Relaxed structures from a DFT study of these cases:
- Nb in place of one Si atom in the top plane of the Si-terminated tetragonal MoSi2(112) surface
- Nb in place of one Si atom 0.5 Å below the Si-terminated tetragonal MoSi2(112) surface
- Nb in place of one Si atom 2.5 Å below the Si-terminated tetragonal MoSi2(112) surface
- Nb in place of one Si atom 4.4 Å below the Si-terminated tetragonal MoSi2(112) surface

They can include metastable forms, forms that only their symmetry keeps from distorting, and reference structures, such as a clean host or a free molecule. Many lattices were held, and may come from another functional. Learned potentials proposed many of the starting structures, and made any amorphous part.

A slab (20 Mo, 1 Nb and 47 Si atoms), relaxed in rev-vdW-DF2 with the first 20 atoms held:
68
Lattice="9.0932 0 0 -4.5466 9.0856 0 0 0 24" pbc="T T F"
Si 2.273 3.452 5.5
Si 6.82 3.452 5.5
Si -2.273 7.995 5.5
Si 2.273 7.995 5.5
Si 0 2.289 6.172
Si 4.546 2.289 6.172
Si 0 6.832 6.172
Si 4.546 6.832 6.172
Mo 2.273 1.168 6.82
Mo 6.82 1.168 6.82
Mo -2.273 5.711 6.82
Mo 2.273 5.711 6.82
Si 0 0.047 7.468
Si 4.546 0.047 7.468
Si 0 4.59 7.468
Si 4.546 4.59 7.468
Si 2.273 3.426 8.141
Si 6.82 3.426 8.141
Si -2.273 7.969 8.141
Si 2.273 7.969 8.141
Mo 0.002 2.294 8.799
Mo 4.546 2.294 8.798
Mo 0.001 6.837 8.796
Mo 4.547 6.836 8.796
Si 2.273 1.158 9.397
Si 6.82 1.163 9.404
Si -2.273 5.706 9.404
Si 2.273 5.706 9.396
Si 0 0.007 10.1
Si 4.548 0.006 10.098
Si -0.003 4.549 10.102
Si 4.549 4.549 10.101
Mo 2.272 3.423 10.749
Mo 6.819 3.424 10.749
Mo -2.275 7.961 10.749
Mo 2.274 7.966 10.751
Si 0.001 2.303 11.433
Si 4.548 2.303 11.431
Si 0.002 6.845 11.427
Si 4.549 6.847 11.428
Si 2.273 5.682 12.049
Si 2.274 1.142 12.058
Si 6.821 1.146 12.081
Si -2.274 5.674 12.082
Mo -0.008 0.022 12.722
Mo 4.55 0.018 12.716
Mo -0.006 4.56 12.733
Mo 4.551 4.558 12.733
Si 2.275 3.407 13.297
Si 6.82 3.391 13.31
Si -2.262 7.936 13.305
Si 2.279 7.964 13.318
Si -0.019 6.814 14.149
Si 4.53 6.809 14.148
Si 4.532 2.325 14.239
Si 0.002 2.328 14.254
Mo 2.271 1.093 14.59
Mo 6.815 1.119 14.641
Mo 2.272 5.64 14.594
Mo -2.275 5.614 14.659
Si 4.482 0.022 15.313
Si 9.044 0.03 15.319
Si 0.006 4.601 15.435
Si 4.505 4.583 15.432
Si 6.774 3.323 15.789
Si -2.518 7.865 15.774
Si 2.024 7.855 15.796
Nb 2.231 3.3 15.936

A slab (20 Mo, 1 Nb and 47 Si atoms), relaxed in rev-vdW-DF2 with the first 20 atoms held:
68
Lattice="9.0932 0 0 -4.5466 9.0856 0 0 0 24" pbc="T T F"
Si 2.273 3.452 5.5
Si 6.82 3.452 5.5
Si -2.273 7.995 5.5
Si 2.273 7.995 5.5
Si 0 2.289 6.172
Si 4.546 2.289 6.172
Si 0 6.832 6.172
Si 4.546 6.832 6.172
Mo 2.273 1.168 6.82
Mo 6.82 1.168 6.82
Mo -2.273 5.711 6.82
Mo 2.273 5.711 6.82
Si 0 0.047 7.468
Si 4.546 0.047 7.468
Si 0 4.59 7.468
Si 4.546 4.59 7.468
Si 2.273 3.426 8.141
Si 6.82 3.426 8.141
Si -2.273 7.969 8.141
Si 2.273 7.969 8.141
Mo 0 2.294 8.788
Mo 4.548 2.292 8.805
Mo 0 6.838 8.801
Mo 4.547 6.835 8.799
Si 2.275 1.162 9.402
Si 6.819 1.162 9.402
Si -2.273 5.709 9.408
Si 2.273 5.709 9.408
Si 0.001 0 10.09
Si 4.547 0.005 10.104
Si 4.547 4.54 10.096
Si 0.001 4.555 10.085
Mo 2.272 3.427 10.762
Mo 6.821 3.426 10.762
Mo -2.279 7.97 10.759
Mo 2.281 7.969 10.76
Si 0 2.304 11.365
Si 4.547 2.303 11.428
Si 4.547 6.819 11.417
Si 0.001 6.853 11.443
Si 2.286 1.145 12.084
Si 6.809 1.144 12.084
Si -2.27 5.692 12.073
Si 2.271 5.691 12.077
Mo 4.547 0.018 12.723
Mo 4.549 4.541 12.749
Mo 0 4.556 12.688
Mo 4.546 9.08 12.691
Si -2.241 7.949 13.343
Si 2.244 7.948 13.344
Si 2.266 3.429 13.377
Si 6.824 3.426 13.375
Si 0.007 2.095 13.896
Si 4.549 2.279 14.137
Si 4.543 6.833 14.18
Si 0.002 6.79 14.392
Mo -2.288 5.676 14.639
Mo 2.287 5.672 14.644
Mo 2.268 1.15 14.672
Mo 6.829 1.153 14.67
Si 4.544 0.014 15.317
Nb -0.044 4.1 15.306
Si 4.545 4.607 15.343
Si 4.538 9.059 15.311
Si -2.351 7.897 15.877
Si 2.289 7.902 15.883
Si 2.475 3.395 15.958
Si 6.577 3.391 15.984

A slab (20 Mo, 1 Nb and 47 Si atoms), relaxed in rev-vdW-DF2 with the first 20 atoms held:
68
Lattice="9.0932 0 0 -4.5466 9.0856 0 0 0 24" pbc="T T F"
Si 2.273 3.452 5.5
Si 6.82 3.452 5.5
Si -2.273 7.995 5.5
Si 2.273 7.995 5.5
Si 0 2.289 6.172
Si 4.546 2.289 6.172
Si 0 6.832 6.172
Si 4.546 6.832 6.172
Mo 2.273 1.168 6.82
Mo 6.82 1.168 6.82
Mo -2.273 5.711 6.82
Mo 2.273 5.711 6.82
Si 0 0.047 7.468
Si 4.546 0.047 7.468
Si 0 4.59 7.468
Si 4.546 4.59 7.468
Si 2.273 3.426 8.141
Si 6.82 3.426 8.141
Si -2.273 7.969 8.141
Si 2.273 7.969 8.141
Mo 0 2.296 8.791
Mo 4.547 2.294 8.797
Mo 0 6.838 8.786
Mo 4.547 6.836 8.791
Si 2.273 1.16 9.403
Si 6.819 1.16 9.406
Si -2.275 5.702 9.4
Si 2.275 5.703 9.399
Si 0 0.003 10.102
Si 4.547 0.014 10.1
Si 4.547 4.546 10.094
Si 0 4.554 10.115
Mo -2.277 7.969 10.744
Mo 2.275 7.97 10.746
Mo 2.265 3.422 10.75
Mo 6.827 3.42 10.756
Si -0.002 2.298 11.402
Si 4.548 2.31 11.45
Si 0.003 6.841 11.381
Si 4.546 6.83 11.426
Si -2.268 5.68 12.048
Si 2.266 5.683 12.048
Si 2.287 1.146 12.091
Si 6.802 1.14 12.106
Mo -0.003 0.011 12.717
Mo 4.545 0.003 12.72
Mo -0.004 4.553 12.731
Mo 4.55 4.556 12.695
Si 2.347 3.419 13.341
Si -2.299 7.943 13.313
Si 2.314 7.938 13.344
Si 6.743 3.414 13.354
Si -0.012 6.813 13.924
Si -0.014 2.205 13.994
Si 4.533 6.834 14.241
Si 4.546 2.349 14.333
Mo 2.236 1.131 14.648
Mo -2.261 5.674 14.608
Mo 2.282 5.661 14.601
Mo 6.83 1.108 14.678
Si 4.464 0.108 15.327
Si 4.556 4.601 15.342
Si 4.496 9.079 15.34
Si -1.546 3.388 15.705
Si 1.526 3.379 15.69
Si -2.446 7.883 15.804
Si 1.849 7.831 15.873
Nb 0.031 5.494 16.089

A slab (20 Mo, 1 Nb and 47 Si atoms), relaxed in rev-vdW-DF2 with the first 20 atoms held:
68
Lattice="9.0932 0 0 -4.5466 9.0856 0 0 0 24" pbc="T T F"
Si 2.273 3.452 5.5
Si 6.82 3.452 5.5
Si -2.273 7.995 5.5
Si 2.273 7.995 5.5
Si 0 2.289 6.172
Si 4.546 2.289 6.172
Si 0 6.832 6.172
Si 4.546 6.832 6.172
Mo 2.273 1.168 6.82
Mo 6.82 1.168 6.82
Mo -2.273 5.711 6.82
Mo 2.273 5.711 6.82
Si 0 0.047 7.468
Si 4.546 0.047 7.468
Si 0 4.59 7.468
Si 4.546 4.59 7.468
Si 2.273 3.426 8.141
Si 6.82 3.426 8.141
Si -2.273 7.969 8.141
Si 2.273 7.969 8.141
Mo 0.002 2.296 8.791
Mo 4.545 2.296 8.789
Mo -0.002 6.836 8.784
Mo 4.548 6.836 8.791
Si 2.271 1.166 9.409
Si 6.822 1.163 9.403
Si -2.276 5.704 9.401
Si 2.275 5.699 9.403
Si 0 0.007 10.099
Si 4.547 0.014 10.086
Si 0.003 4.542 10.098
Si 4.544 4.547 10.102
Mo 6.825 3.423 10.738
Mo -2.277 7.973 10.747
Mo 2.275 7.964 10.734
Mo 2.269 3.421 10.77
Si 4.54 2.314 11.443
Si 0.003 6.834 11.377
Si 4.54 6.847 11.438
Si 0.014 2.296 11.45
Si 2.278 1.144 12.092
Si 6.819 1.133 12.057
Si -2.286 5.687 12.073
Si 2.275 5.671 12.069
Mo -0.005 4.567 12.714
Mo 4.55 4.568 12.71
Mo 0.007 9.082 12.675
Mo 4.538 9.082 12.734
Si 6.849 3.4 13.294
Si 2.275 7.943 13.34
Si -2.291 7.952 13.348
Si 2.267 3.415 13.489
Si -0.051 6.818 13.965
Si 4.515 2.288 14.172
Si 4.544 6.795 14.184
Si 0.039 2.28 14.29
Mo 2.303 1.032 14.617
Mo 6.816 1.127 14.588
Mo -2.266 5.66 14.637
Mo 2.192 5.725 14.644
Si 0.016 0.016 15.31
Si -0.077 4.452 15.35
Si 4.377 4.556 15.336
Si 0.092 9.074 15.26
Si 6.528 3.328 15.733
Si -1.993 7.858 15.891
Si 2.405 8.002 15.949
Nb 0.295 6.701 16.508

A slab (20 Mo, 1 Nb and 47 Si atoms), relaxed in rev-vdW-DF2 with the first 20 atoms held:
68
Lattice="9.0932 0 0 -4.5466 9.0856 0 0 0 24" pbc="T T F"
Si 2.273 3.452 5.5
Si 6.82 3.452 5.5
Si -2.273 7.995 5.5
Si 2.273 7.995 5.5
Si 0 2.289 6.172
Si 4.546 2.289 6.172
Si 0 6.832 6.172
Si 4.546 6.832 6.172
Mo 2.273 1.168 6.82
Mo 6.82 1.168 6.82
Mo -2.273 5.711 6.82
Mo 2.273 5.711 6.82
Si 0 0.047 7.468
Si 4.546 0.047 7.468
Si 0 4.59 7.468
Si 4.546 4.59 7.468
Si 2.273 3.426 8.141
Si 6.82 3.426 8.141
Si -2.273 7.969 8.141
Si 2.273 7.969 8.141
Mo -0.001 2.296 8.795
Mo 4.549 2.297 8.792
Mo 0.001 6.834 8.807
Mo 4.545 6.833 8.805
Si 2.274 1.167 9.398
Si 6.82 1.157 9.397
Si -2.273 5.696 9.397
Si 2.273 5.706 9.411
Si -0.004 0.01 10.095
Si 4.557 0.014 10.087
Si 0.006 4.549 10.102
Si 4.54 4.548 10.098
Mo -2.272 7.968 10.705
Mo 2.269 3.414 10.755
Mo 6.823 3.42 10.755
Mo 2.272 7.963 10.764
Si 0.003 2.303 11.437
Si 4.547 2.309 11.431
Si -0.015 6.847 11.461
Si 4.569 6.841 11.463
Si 2.274 1.139 12.068
Si 6.834 1.135 12.081
Si -2.287 5.582 12.059
Si 2.275 5.676 12.09
Mo -0.004 0.018 12.711
Mo 4.579 0.054 12.689
Mo 0.011 4.539 12.737
Mo 4.531 4.531 12.726
Si 2.269 3.392 13.336
Si 6.815 3.377 13.345
Si 2.292 7.931 13.336
Nb -2.19 7.857 13.394
Si -0.017 2.262 14.186
Si 4.545 2.27 14.206
Si 0.029 6.747 14.347
Si 4.523 6.816 14.292
Mo 6.816 1.08 14.648
Mo 2.28 5.646 14.649
Mo 2.265 1.122 14.657
Mo -2.286 5.566 14.725
Si 4.505 4.501 15.33
Si -0.13 9.065 15.33
Si 9.046 0.02 15.354
Si -0.001 4.472 15.358
Si 6.735 3.284 15.848
Si 1.957 7.863 15.844
Si 2.223 3.308 15.866
Si -2.673 7.851 16.075

A slab (20 Mo, 1 Nb and 47 Si atoms), relaxed in rev-vdW-DF2 with the first 20 atoms held:
68
Lattice="9.0932 0 0 -4.5466 9.0856 0 0 0 24" pbc="T T F"
Si 2.273 3.452 5.5
Si 6.82 3.452 5.5
Si -2.273 7.995 5.5
Si 2.273 7.995 5.5
Si 0 2.289 6.172
Si 4.546 2.289 6.172
Si 0 6.832 6.172
Si 4.546 6.832 6.172
Mo 2.273 1.168 6.82
Mo 6.82 1.168 6.82
Mo -2.273 5.711 6.82
Mo 2.273 5.711 6.82
Si 0 0.047 7.468
Si 4.546 0.047 7.468
Si 0 4.59 7.468
Si 4.546 4.59 7.468
Si 2.273 3.426 8.141
Si 6.82 3.426 8.141
Si -2.273 7.969 8.141
Si 2.273 7.969 8.141
Mo -0.002 2.297 8.791
Mo 4.548 2.296 8.795
Mo 0.003 6.834 8.805
Mo 4.547 6.834 8.806
Si 2.271 1.167 9.398
Si 6.819 1.157 9.397
Si -2.273 5.696 9.397
Si 2.274 5.706 9.412
Si 4.551 0.011 10.095
Si 9.083 0.014 10.086
Si 0.008 4.548 10.099
Si 4.541 4.55 10.102
Mo -2.274 7.968 10.704
Mo 2.276 3.414 10.755
Mo 6.817 3.42 10.755
Mo 2.276 7.963 10.763
Si -0.001 2.309 11.431
Si 4.542 2.302 11.438
Si -0.023 6.841 11.463
Si 4.562 6.847 11.462
Si 2.274 1.137 12.068
Si 6.803 1.135 12.082
Si -2.261 5.58 12.059
Si 2.273 5.676 12.092
Mo 4.549 0.016 12.709
Mo 9.058 0.057 12.688
Mo 0.015 4.533 12.73
Mo 4.534 4.538 12.734
Si 2.277 3.39 13.334
Si 6.826 3.376 13.346
Si 2.255 7.931 13.336
Nb -2.373 7.852 13.392
Si -0.002 2.27 14.207
Si 4.559 2.261 14.187
Si 0.021 6.815 14.284
Si 4.515 6.742 14.363
Mo 6.824 1.08 14.648
Mo 2.283 1.119 14.656
Mo -2.264 5.564 14.727
Mo 2.266 5.645 14.65
Si 0.022 4.503 15.337
Si -4.417 9.061 15.33
Si 4.596 0.015 15.351
Si 4.526 4.463 15.355
Si 2.581 7.864 15.845
Si 2.237 3.304 15.862
Si 6.823 3.286 15.85
Si -1.873 7.847 16.072

A slab (20 Mo, 1 Nb and 47 Si atoms), relaxed in rev-vdW-DF2 with the first 20 atoms held:
68
Lattice="9.0932 0 0 -4.5466 9.0856 0 0 0 24" pbc="T T F"
Si 2.273 3.452 5.5
Si 6.82 3.452 5.5
Si -2.273 7.995 5.5
Si 2.273 7.995 5.5
Si 0 2.289 6.172
Si 4.546 2.289 6.172
Si 0 6.832 6.172
Si 4.546 6.832 6.172
Mo 2.273 1.168 6.82
Mo 6.82 1.168 6.82
Mo -2.273 5.711 6.82
Mo 2.273 5.711 6.82
Si 0 0.047 7.468
Si 4.546 0.047 7.468
Si 0 4.59 7.468
Si 4.546 4.59 7.468
Si 2.273 3.426 8.141
Si 6.82 3.426 8.141
Si -2.273 7.969 8.141
Si 2.273 7.969 8.141
Mo 0.001 2.292 8.805
Mo 4.547 2.292 8.798
Mo 0.001 6.824 8.793
Mo 4.547 6.842 8.785
Si 2.25 1.168 9.403
Si 6.845 1.168 9.403
Si -2.267 5.7 9.396
Si 2.268 5.7 9.397
Si 4.548 0.008 10.07
Si 0.001 0.064 10.131
Si 0 4.507 10.117
Si 4.547 4.545 10.086
Mo -2.269 7.954 10.733
Mo 2.269 7.954 10.734
Mo 2.282 3.438 10.755
Mo 6.812 3.439 10.754
Si 4.546 2.305 11.422
Si 4.549 6.811 11.372
Si 0.001 6.881 11.391
Si 2.322 1.087 12.036
Si 6.771 1.088 12.036
Nb 0 2.369 12.013
Si -2.296 5.716 12.076
Si 2.299 5.714 12.075
Mo 4.546 0.034 12.713
Mo 4.548 4.551 12.703
Mo 4.548 8.965 12.708
Mo 0.001 4.768 12.77
Si 2.233 3.432 13.334
Si 6.858 3.433 13.332
Si -2.272 7.938 13.321
Si 2.276 7.937 13.319
Si 4.547 2.312 14.16
Si 4.541 6.794 14.186
Si -0.008 6.916 14.235
Mo 2.246 1.132 14.617
Mo 6.842 1.132 14.617
Mo -2.262 5.655 14.657
Mo 2.262 5.654 14.657
Si 0.002 2.341 14.758
Si 4.524 0.067 15.324
Si 4.546 4.561 15.295
Si 4.52 9.022 15.308
Si -0.001 4.641 15.373
Si -2.348 7.892 15.823
Si 2.137 7.889 15.817
Si 2.393 3.327 15.86
Si 6.709 3.327 15.859
